Relaxed structures from a DFT study of gaseous AlMe(OiPr); name: isopropoxo(methyl)aluminium

They can include metastable forms and fragments. An ion may have rearranged or come apart. Learned potentials proposed many of the starting structures.

The neutral form of AlMe(OiPr) (1 Al, 4 C, 10 H and 1 O atoms, doublet), relaxed in ωB97X-D3(BJ):
16
pbc="F F F"
Al 1.881 0.198 -0.782
C 2.035 0.129 -2.739
H 1.415 0.929 -3.18
H 3.067 0.243 -3.103
H 1.638 -0.836 -3.099
C -0.996 -1.342 1.293
C -0.318 0.009 1.088
C -1.305 1.168 1.188
O 0.299 0.032 -0.187
H -1.48 -1.394 2.281
H -0.26 -2.158 1.223
H -1.761 -1.501 0.517
H 0.453 0.138 1.874
H -1.798 1.183 2.173
H -0.789 2.13 1.043
H -2.079 1.072 0.409

The cation of AlMe(OiPr) (1 Al, 4 C, 10 H and 1 O atoms, charge +1, singlet), relaxed in ωB97X-D3(BJ):
16
pbc="F F F"
Al 1.316 0.103 -1.204
C 2.411 0.072 -2.759
H 3.453 0.304 -2.486
H 2.372 -0.926 -3.222
H 2.052 0.821 -3.483
C -0.972 -1.301 1.461
C -0.501 0.124 1.241
C -1.62 1.11 0.961
O 0.418 0.137 0.116
H -1.624 -1.341 2.347
H -0.123 -1.979 1.635
H -1.552 -1.659 0.596
H 0.098 0.464 2.1
H -2.295 1.158 1.828
H -1.224 2.121 0.783
H -2.211 0.792 0.087

The anion of AlMe(OiPr) (1 Al, 4 C, 10 H and 1 O atoms, charge -1, singlet), relaxed in ωB97X-D3(BJ):
16
pbc="F F F"
Al 2.054 0.235 -0.584
C 1.957 0.123 -2.615
H 1.281 0.91 -3.008
H 2.939 0.235 -3.112
H 1.527 -0.853 -2.92
C -0.964 -1.338 1.252
C -0.288 0.012 0.996
C -1.288 1.166 1.123
O 0.299 0.022 -0.27
H -1.438 -1.377 2.25
H -0.218 -2.147 1.185
H -1.737 -1.524 0.486
H 0.488 0.153 1.783
H -1.768 1.185 2.118
H -0.77 2.126 0.964
H -2.072 1.071 0.352
